Relaxed surfaces of CaLaMgTaO6 (Pc)

Miller indices refer to the conventional cell with roughly a = 5.6 Å, b = 5.7 Å, c = 9.7 Å, beta = 125.2°. A slab's termination, or an adsorbate's site, needn't be the most stable one. Unless it was free, the lattice is the bulk crystal's, which may come from another functional.

A (10-1) slab (4 Ca, 4 La, 4 Mg, 24 O and 4 Ta atoms), relaxed in r2SCAN with the first 16 atoms held:
40
Lattice="5.6441 0 0 0 7.8844 0 0 0 26.3175" pbc="T T F"
O 1.248 3.906 10.087
La 4.016 0.001 10.504
Ta 1.4 1.972 10.549
Mg 1.411 5.93 10.547
Ca 4.501 3.964 10.613
O 1.544 0.064 11.057
O 3.02 2.375 11.643
O 3.117 5.57 11.722
O 0.249 2.328 12.123
O 0.202 5.562 12.195
O 4.396 7.852 12.857
Mg 4.233 1.991 13.317
La 1.629 3.948 13.274
Ta 4.244 5.918 13.319
Ca 1.143 0.026 13.383
O 4.1 4.01 13.827
O 0.652 2.046 6.857
O 0.445 5.892 6.879
O 4.017 7.786 7.22
Ca 1.629 0.061 7.505
Mg 4.516 1.862 7.711
La 1.542 3.844 7.671
O 4.038 4.062 7.667
Ta 4.434 6 7.808
O 2.683 6.216 8.863
O 2.595 1.676 8.973
O 5.378 1.689 9.508
O 5.321 6.153 9.452
O 2.58 6.28 14.309
O 2.469 1.672 14.359
O 5.47 6.198 14.882
O 5.463 1.708 15.027
Ta 1.599 1.907 15.99
O 1.221 3.849 15.958
Ca 4.417 3.964 16.122
Mg 1.674 5.94 16.054
La 4.35 7.753 16.407
O 1.216 0.11 16.654
O 3.229 2.071 16.951
O 3.45 5.845 16.962

A (10-1) slab (4 Ca, 4 La, 4 Mg, 24 O and 4 Ta atoms), relaxed in r2SCAN with the first 12 atoms held:
40
Lattice="5.6441 0 0 0 7.8844 0 0 0 26.3175" pbc="T T F"
O 0.652 2.046 6.856
O 0.445 5.892 6.879
O 4.017 7.786 7.219
Ca 1.629 0.061 7.504
Mg 4.516 1.862 7.711
La 1.542 3.844 7.67
O 4.038 4.062 7.666
Ta 4.434 6 7.807
O 2.683 6.216 8.862
O 2.595 1.676 8.972
O 5.378 1.689 9.507
O 5.321 6.153 9.451
O 1.225 3.892 10.061
La 3.998 0.009 10.53
Ta 1.411 1.974 10.53
Mg 1.459 5.89 10.495
Ca 4.496 3.939 10.668
O 1.536 0.047 11.006
O 3.008 2.37 11.665
O 3.132 5.548 11.73
O 0.269 2.334 12.152
O 0.2 5.53 12.181
O 4.432 7.838 12.868
La 1.599 3.968 13.283
Ca 1.135 7.835 13.301
Mg 4.27 1.968 13.373
Ta 4.25 5.92 13.359
O 4.044 3.991 13.842
O 2.594 6.303 14.321
O 2.449 1.607 14.354
O 5.492 6.16 14.879
O 5.422 1.702 15.082
O 1.233 3.819 15.94
Ta 1.591 1.866 15.977
Ca 4.406 3.908 16.134
Mg 1.678 5.92 16.059
La 4.351 7.734 16.45
O 1.2 0.071 16.665
O 3.206 2.028 16.969
O 3.457 5.81 16.961

A (10-1) slab with H added as an adsorbate (4 Ca, 1 H, 4 La, 4 Mg, 24 O and 4 Ta atoms, net moment 1 μB), relaxed in r2SCAN with the first 12 atoms held:
41
Lattice="5.6441 0 0 0 7.8844 0 0 0 26.3175" pbc="T T F"
O 3.229 2.071 6.867
O 3.45 5.845 6.856
O 1.216 0.11 7.164
La 4.35 7.753 7.411
Ca 4.417 3.964 7.696
Ta 1.599 1.907 7.828
Mg 1.674 5.94 7.764
O 1.221 3.849 7.86
O 5.463 1.708 8.792
O 5.47 6.198 8.936
O 2.469 1.672 9.459
O 2.58 6.28 9.509
O 4.064 4.011 9.986
Mg 4.276 2.004 10.468
Ta 4.243 5.929 10.473
Ca 1.131 7.877 10.488
La 1.596 3.979 10.551
O 4.422 7.859 10.92
O 0.251 2.407 11.732
O 0.185 5.553 11.658
O 3.11 5.567 12.097
O 2.997 2.416 12.179
O 1.543 0.091 12.77
Ca 4.495 3.982 13.19
La 3.982 7.873 13.249
Ta 1.417 2.003 13.328
Mg 1.4 5.942 13.34
O 1.21 3.915 13.867
O 5.414 1.557 14.324
O 5.24 6.196 14.389
O 2.597 1.673 14.892
O 2.641 6.428 14.95
O 4.155 3.982 15.78
Mg 4.423 1.952 15.967
Ta 4.256 5.876 16.029
Ca 1.452 0.088 16.274
La 1.424 3.915 16.286
O 3.904 0.042 16.802
O 0.502 2.082 16.992
O 0.189 5.986 17.039
H 4.335 0.053 17.667

A (10-1) slab with H added as an adsorbate (4 Ca, 1 H, 4 La, 4 Mg, 24 O and 4 Ta atoms, net moment 1 μB), relaxed in r2SCAN with the first 12 atoms held:
41
Lattice="5.6441 0 0 0 7.8844 0 0 0 26.3175" pbc="T T F"
O 3.229 2.071 6.867
O 3.45 5.845 6.856
O 1.216 0.11 7.164
La 4.35 7.753 7.411
Ca 4.417 3.964 7.696
Ta 1.599 1.907 7.828
Mg 1.674 5.94 7.764
O 1.221 3.849 7.86
O 5.463 1.708 8.792
O 5.47 6.198 8.936
O 2.469 1.672 9.459
O 2.58 6.28 9.509
O 4.06 4.014 9.984
Mg 4.279 2.004 10.456
La 1.597 3.983 10.549
Ta 4.245 5.925 10.481
Ca 1.128 7.882 10.483
O 4.415 7.859 10.932
O 0.199 5.586 11.648
O 0.287 2.337 11.661
O 3.142 5.572 12.123
O 3.032 2.391 12.159
O 1.566 0.066 12.787
La 4.042 0.021 13.25
Ta 1.429 1.995 13.267
Ca 4.45 3.956 13.315
Mg 1.403 5.927 13.297
O 1.217 3.914 13.744
O 5.412 1.621 14.294
O 5.375 6.222 14.525
O 2.587 1.724 14.841
O 2.577 6.266 14.968
O 4.118 4.03 15.761
Mg 4.444 1.961 16.017
Ta 4.154 6.096 16.017
La 1.482 3.894 16.147
Ca 1.463 0.178 16.217
O 3.925 0.016 16.573
O 0.579 2.119 16.948
O 0.329 5.992 17.171
H 0.208 6.024 18.125

A (10-1) slab with H added as an adsorbate (4 Ca, 1 H, 4 La, 4 Mg, 24 O and 4 Ta atoms, net moment 1 μB), relaxed in r2SCAN with the first 12 atoms held:
41
Lattice="5.6441 0 0 0 7.8844 0 0 0 26.3175" pbc="T T F"
O 0.652 2.046 6.856
O 0.445 5.892 6.879
O 4.017 7.786 7.219
Ca 1.629 0.061 7.504
Mg 4.516 1.862 7.711
La 1.542 3.844 7.67
O 4.038 4.062 7.666
Ta 4.434 6 7.807
O 2.683 6.216 8.862
O 2.595 1.676 8.972
O 5.378 1.689 9.507
O 5.321 6.153 9.451
O 1.222 3.89 10.074
La 3.995 0.009 10.531
Ta 1.402 1.969 10.529
Mg 1.456 5.893 10.502
Ca 4.492 3.943 10.667
O 1.542 0.043 11.003
O 3.014 2.353 11.664
O 3.134 5.555 11.726
O 0.28 2.299 12.168
O 0.214 5.558 12.189
O 4.427 7.847 12.853
La 1.624 3.95 13.291
Ta 4.26 5.923 13.343
Ca 1.16 7.852 13.299
Mg 4.226 1.965 13.351
O 4.079 3.996 13.816
O 2.611 6.329 14.331
O 2.481 1.67 14.494
O 5.434 6.199 14.905
O 5.311 1.648 15.084
O 1.186 3.864 15.711
Ta 1.313 1.822 16.002
Mg 1.598 5.861 16.006
Ca 4.401 3.919 16.119
La 4.145 7.656 16.403
O 1.251 7.88 16.573
O 3.376 5.745 16.981
O 3.096 2.119 17.151
H 2.898 2.294 18.076

A (10-1) slab with H added as an adsorbate (4 Ca, 1 H, 4 La, 4 Mg, 24 O and 4 Ta atoms, net moment 1 μB), relaxed in r2SCAN with the first 12 atoms held:
41
Lattice="5.6441 0 0 0 7.8844 0 0 0 26.3175" pbc="T T F"
O 3.229 2.071 6.867
O 3.45 5.845 6.856
O 1.216 0.11 7.164
La 4.35 7.753 7.411
Ca 4.417 3.964 7.696
Ta 1.599 1.907 7.828
Mg 1.674 5.94 7.764
O 1.221 3.849 7.86
O 5.463 1.708 8.792
O 5.47 6.198 8.936
O 2.469 1.672 9.459
O 2.58 6.28 9.509
O 4.062 4.01 9.983
Mg 4.277 1.999 10.475
La 1.602 3.979 10.543
Ta 4.246 5.927 10.478
Ca 1.128 7.878 10.488
O 4.419 7.855 10.953
O 0.205 5.567 11.633
O 0.285 2.347 11.689
O 3.128 5.563 12.099
O 3.023 2.401 12.188
O 1.56 0.068 12.805
Ta 1.419 1.992 13.286
Ca 4.464 4.008 13.301
Mg 1.405 5.928 13.282
La 4.004 7.857 13.288
O 1.221 3.92 13.767
O 5.426 1.609 14.329
O 5.25 6.149 14.382
O 2.564 1.73 14.897
O 2.589 6.192 14.946
O 4.15 3.98 15.844
Mg 4.42 1.934 15.964
La 1.691 4.118 16.059
Ta 4.387 6.041 16.122
Ca 1.601 7.872 16.196
O 4.001 7.87 16.522
O 0.382 5.896 17.036
O 0.549 2.017 17.103
H 0.349 2.002 18.044

A (10-1) slab with H added as an adsorbate (4 Ca, 1 H, 4 La, 4 Mg, 24 O and 4 Ta atoms, net moment 1 μB), relaxed in r2SCAN with the first 12 atoms held:
41
Lattice="5.6441 0 0 0 7.8844 0 0 0 26.3175" pbc="T T F"
O 0.652 2.046 6.856
O 0.445 5.892 6.879
O 4.017 7.786 7.219
Ca 1.629 0.061 7.504
Mg 4.516 1.862 7.711
La 1.542 3.844 7.67
O 4.038 4.062 7.666
Ta 4.434 6 7.807
O 2.683 6.216 8.862
O 2.595 1.676 8.972
O 5.378 1.689 9.507
O 5.321 6.153 9.451
O 1.224 3.896 10.057
La 3.996 0.009 10.527
Ta 1.407 1.974 10.525
Mg 1.458 5.892 10.515
Ca 4.503 3.94 10.668
O 1.541 0.053 11.017
O 3.009 2.372 11.659
O 3.138 5.558 11.745
O 0.261 2.338 12.132
O 0.22 5.543 12.213
O 4.428 7.843 12.864
Ca 1.153 0.021 13.339
Mg 4.235 1.97 13.325
La 1.605 3.912 13.322
Ta 4.259 5.918 13.347
O 4.088 3.996 13.83
O 2.413 1.682 14.396
O 2.647 6.342 14.381
O 5.447 6.2 14.938
O 5.4 1.668 14.988
O 1.274 3.893 15.819
Mg 1.607 5.943 15.985
Ta 1.573 1.907 16.128
Ca 4.519 3.778 16.08
La 4.401 0.07 16.276
O 1.266 0.036 16.602
O 3.196 2.086 17.05
O 3.372 5.701 17.108
H 3.179 5.526 18.034
